Relaxed structures: Fddd BaAu2P4(001) on Fd-3m Ge(110)

3 cells of BaAu2P4(001) on 4 of Ge(110), with [110] along [001]; the film is strained by +3.9% and +0.2% in the plane and −1.9% along its normal. The learned potential PET-MAD placed the film on the substrate, for up to three pairs of terminations. DFT then relaxed up to 6 Å on each side of the interface, with the rest of the substrate held and the rest of the film rigid, and the same atoms of each slab alone.

The interface (30 Au, 15 Ba, 88 Ge, 8 H and 60 P atoms), relaxed in r2SCAN+rVV10:
201
Lattice="0 5.658 0 -16.0032 0 0 0 0 61.44" pbc="T T F"
H -15.992 1.942 6.667
H -11.992 1.942 6.667
H -7.991 1.942 6.667
H -3.99 1.942 6.667
H -14.002 5.136 6.663
H -10.001 5.136 6.663
H -6 5.136 6.663
H -1.999 5.136 6.663
Ge -15.999 2.852 7.909
Ge -11.999 2.852 7.909
Ge -7.998 2.852 7.909
Ge -3.997 2.852 7.909
Ge -13.999 4.229 7.908
Ge -9.998 4.229 7.908
Ge -5.997 4.229 7.908
Ge -1.997 4.229 7.908
Ge -13.999 0.001 9.88
Ge -9.998 0.001 9.88
Ge -5.998 0.001 9.88
Ge -1.997 0.001 9.88
Ge -15.999 1.418 9.88
Ge -11.998 1.418 9.88
Ge -7.998 1.418 9.88
Ge -3.997 1.418 9.88
Ge -16.001 2.829 11.882
Ge -12.001 2.829 11.882
Ge -8 2.829 11.882
Ge -3.999 2.829 11.882
Ge -14 4.246 11.882
Ge -9.999 4.246 11.882
Ge -5.999 4.246 11.882
Ge -1.998 4.246 11.882
Ge -14.003 0 13.883
Ge -10.002 0 13.883
Ge -6.001 0 13.883
Ge -2 0 13.883
Ge -12.002 1.415 13.883
Ge -8.002 1.415 13.883
Ge -4.001 1.415 13.883
Ge 0 1.415 13.883
Ge -12.002 2.829 15.883
Ge -8.002 2.829 15.883
Ge -4.001 2.829 15.883
Ge 0 2.829 15.883
Ge -14.003 4.244 15.883
Ge -10.002 4.244 15.883
Ge -6.001 4.244 15.883
Ge -2 4.244 15.883
Ge -14.003 0 17.884
Ge -10.002 0 17.884
Ge -6.001 0 17.884
Ge -2 0 17.884
Ge -12.002 1.415 17.884
Ge -8.002 1.415 17.884
Ge -4.001 1.415 17.884
Ge 0 1.415 17.884
Ge -12.002 2.829 19.884
Ge -8.002 2.829 19.884
Ge -4.001 2.829 19.884
Ge 0 2.829 19.884
Ge -14.003 4.244 19.884
Ge -10.002 4.244 19.884
Ge -6.001 4.244 19.884
Ge -2 4.244 19.884
Ge -14.003 0 21.884
Ge -10.002 0 21.884
Ge -6.001 0 21.884
Ge -2 0 21.884
Ge -12.002 1.415 21.884
Ge -8.002 1.415 21.884
Ge -4.001 1.415 21.884
Ge 0 1.415 21.884
Ge -0.069 2.887 23.791
Ge -14.008 4.182 23.812
Ge -11.995 2.803 23.925
Ge -4.033 2.788 23.889
Ge -8.037 2.858 23.877
Ge -6.016 4.242 23.927
Ge -2.073 4.243 23.863
Ge -10.039 4.308 23.974
Ge -14.14 0.023 25.695
Ge -0.097 1.4 25.675
Ge -3.993 1.373 25.889
Ge -7.973 1.468 25.875
Ge -2.019 5.553 25.916
Ge -10.015 0.108 26.032
Ge -12.153 1.426 25.98
Ge -6.013 5.65 25.962
Ge -0.036 2.577 27.781
Ge -12.304 3.163 27.785
Ge -14.437 4.481 27.77
Ge -8.014 2.752 27.936
Ge -2.066 4.012 27.917
Ge -10.046 4.107 27.879
Ge -4.093 2.564 27.991
Ge -5.97 4.152 27.962
P -15.52 0.628 29.222
Au -7.015 1.102 29.423
P -1.505 5.446 29.741
Au -11.415 0.685 30.088
P -12.26 2.851 30.111
P -10.465 4.217 30.219
P -5.524 5.114 30.205
Ba -3.729 2.162 31.057
P -6.539 3.658 31.518
Au -1.087 4.054 31.654
Ba -8.955 1.628 31.838
Ba -13.924 5.3 31.775
P -1.193 0.494 33.475
P -5.873 0.816 33.513
P -11.865 2.41 33.512
P -0.57 2.625 33.502
P -11.295 4.536 33.51
P -6.649 4.444 33.58
Au -3.54 0.486 33.729
Au -14.223 2.498 33.653
Au -8.968 4.464 33.77
Au -8.884 1.61 35.344
Au -3.55 3.496 35.344
Au -14.218 5.382 35.344
P -6.532 1.497 35.511
P -11.238 1.707 35.51
P -1.197 3.383 35.511
P -5.903 3.593 35.51
P -11.866 5.269 35.511
P -0.569 5.479 35.51
Ba -3.539 0.667 37.191
Ba -14.207 2.553 37.191
Ba -8.873 4.439 37.191
P -12.42 0.008 38.875
P -10.66 1.314 38.867
P -7.086 1.894 38.875
P -5.325 3.2 38.867
P -1.751 3.78 38.875
P -15.994 5.086 38.867
Au -0.873 1.603 39.045
Au -11.542 3.489 39.045
Au -6.208 5.375 39.045
Au -3.543 0.661 40.698
Au -14.212 2.547 40.698
Au -8.877 4.433 40.698
P -13.324 0.372 40.871
P -9.755 0.954 40.866
P -7.989 2.259 40.871
P -4.42 2.84 40.866
P -2.655 4.144 40.871
P -15.089 4.726 40.866
Ba -0.874 1.606 42.553
Ba -11.543 3.492 42.553
Ba -6.209 5.378 42.553
P -9.198 0.555 44.229
P -13.901 0.764 44.233
P -3.863 2.441 44.229
P -8.567 2.65 44.233
P -14.532 4.327 44.229
P -3.232 4.536 44.233
Au -11.55 0.667 44.397
Au -6.215 2.553 44.397
Au -0.881 4.439 44.397
Au -0.882 1.61 46.067
Au -11.551 3.496 46.067
Au -6.217 5.382 46.067
P -14.533 1.497 46.234
P -3.236 1.707 46.233
P -9.199 3.383 46.234
P -13.905 3.593 46.233
P -3.864 5.269 46.234
P -8.571 5.479 46.233
Ba -11.54 0.667 47.913
Ba -6.206 2.553 47.913
Ba -0.872 4.439 47.913
P -4.418 0.008 49.597
P -2.658 1.314 49.59
P -15.087 1.894 49.597
P -13.327 3.2 49.59
P -9.753 3.78 49.597
P -7.993 5.086 49.59
Au -8.875 1.603 49.767
Au -3.541 3.489 49.767
Au -14.209 5.375 49.767
Au -11.537 0.661 51.383
Au -6.203 2.547 51.383
Au -0.868 4.433 51.383
P -5.403 0.369 51.59
P -1.789 0.903 51.55
P -0.069 2.255 51.59
P -12.458 2.789 51.55
P -10.737 4.141 51.59
P -7.124 4.675 51.55
Ba -8.734 1.289 53.279
Ba -3.4 3.175 53.279
Ba -14.068 5.061 53.279
P -5.357 0.303 54.186
P -0.023 2.189 54.186
P -10.692 4.075 54.186
Au -3.037 0.36 54.719
Au -13.705 2.246 54.719
Au -8.371 4.132 54.719
P -0.707 0.355 54.913
P -11.376 2.241 54.913
P -6.042 4.127 54.913

The strained slab of Fddd BaAu2P4(001) alone (30 Au, 15 Ba and 60 P atoms), relaxed in r2SCAN+rVV10:
105
Lattice="0 5.658 0 -16.0032 0 0 0 0 38.4" pbc="T T F"
P -12.528 3.239 6.594
P -15.926 1.821 6.698
P -5.327 5.311 6.946
Au -11.789 1.027 6.963
Au -0.687 4.038 6.967
P -1.447 0.616 7.423
Au -6.03 1.819 7.483
P -11.081 4.445 7.455
P -6.719 4.067 7.927
Ba -3.353 3.378 8.52
Ba -9.132 1.736 8.595
Ba -14.273 5.327 8.613
P -1.431 0.521 10.334
P -6.153 0.788 10.322
P -12.038 2.353 10.322
P -11.454 4.48 10.334
P -0.745 2.615 10.362
P -6.801 4.339 10.352
Au -3.795 0.622 10.477
Au -14.398 2.475 10.49
Au -9.126 4.443 10.559
Au -9.098 1.559 12.181
Au -3.763 3.445 12.181
Au -14.432 5.331 12.181
P -6.745 1.446 12.348
P -11.452 1.657 12.347
P -1.411 3.332 12.348
P -6.117 3.543 12.347
P -12.08 5.218 12.348
P -0.783 5.429 12.347
Ba -3.753 0.617 14.028
Ba -14.421 2.503 14.028
Ba -9.087 4.389 14.028
P -10.874 1.264 15.704
P -7.3 1.844 15.711
P -5.539 3.15 15.704
P -1.965 3.73 15.711
P -0.205 5.036 15.704
P -12.634 5.616 15.711
Au -1.087 1.552 15.881
Au -11.756 3.438 15.881
Au -6.422 5.324 15.881
Au -3.757 0.611 17.535
Au -14.426 2.497 17.535
Au -9.091 4.383 17.535
P -13.538 0.322 17.707
P -9.968 0.904 17.703
P -8.203 2.208 17.707
P -4.634 2.79 17.703
P -2.869 4.094 17.707
P -15.303 4.676 17.703
Ba -1.088 1.555 19.389
Ba -11.757 3.441 19.389
Ba -6.423 5.327 19.389
P -9.412 0.504 21.066
P -14.115 0.714 21.069
P -4.077 2.39 21.066
P -8.781 2.6 21.069
P -14.746 4.276 21.066
P -3.446 4.486 21.069
Au -11.764 0.617 21.234
Au -6.429 2.502 21.234
Au -1.095 4.388 21.234
Au -1.096 1.559 22.904
Au -11.765 3.445 22.904
Au -6.431 5.331 22.904
P -14.747 1.446 23.071
P -3.45 1.657 23.069
P -9.413 3.332 23.071
P -14.119 3.543 23.069
P -4.078 5.218 23.071
P -8.785 5.429 23.069
Ba -11.754 0.617 24.75
Ba -6.42 2.503 24.75
Ba -1.085 4.389 24.75
P -2.872 1.264 26.427
P -15.301 1.844 26.434
P -13.541 3.15 26.427
P -9.967 3.73 26.434
P -8.207 5.036 26.427
P -4.632 5.616 26.434
Au -9.089 1.552 26.604
Au -3.754 3.438 26.604
Au -14.423 5.324 26.604
Au -11.751 0.611 28.22
Au -6.417 2.497 28.22
Au -1.082 4.383 28.22
P -5.617 0.318 28.426
P -2.003 0.852 28.387
P -0.282 2.204 28.426
P -12.672 2.738 28.387
P -10.951 4.09 28.426
P -7.338 4.624 28.387
Ba -8.948 1.238 30.116
Ba -3.613 3.124 30.116
Ba -14.282 5.01 30.116
P -5.571 0.252 31.023
P -0.237 2.138 31.023
P -10.906 4.024 31.023
Au -3.25 0.309 31.556
Au -13.919 2.195 31.556
Au -8.585 4.081 31.556
P -0.921 0.304 31.75
P -11.59 2.19 31.75
P -6.255 4.076 31.75
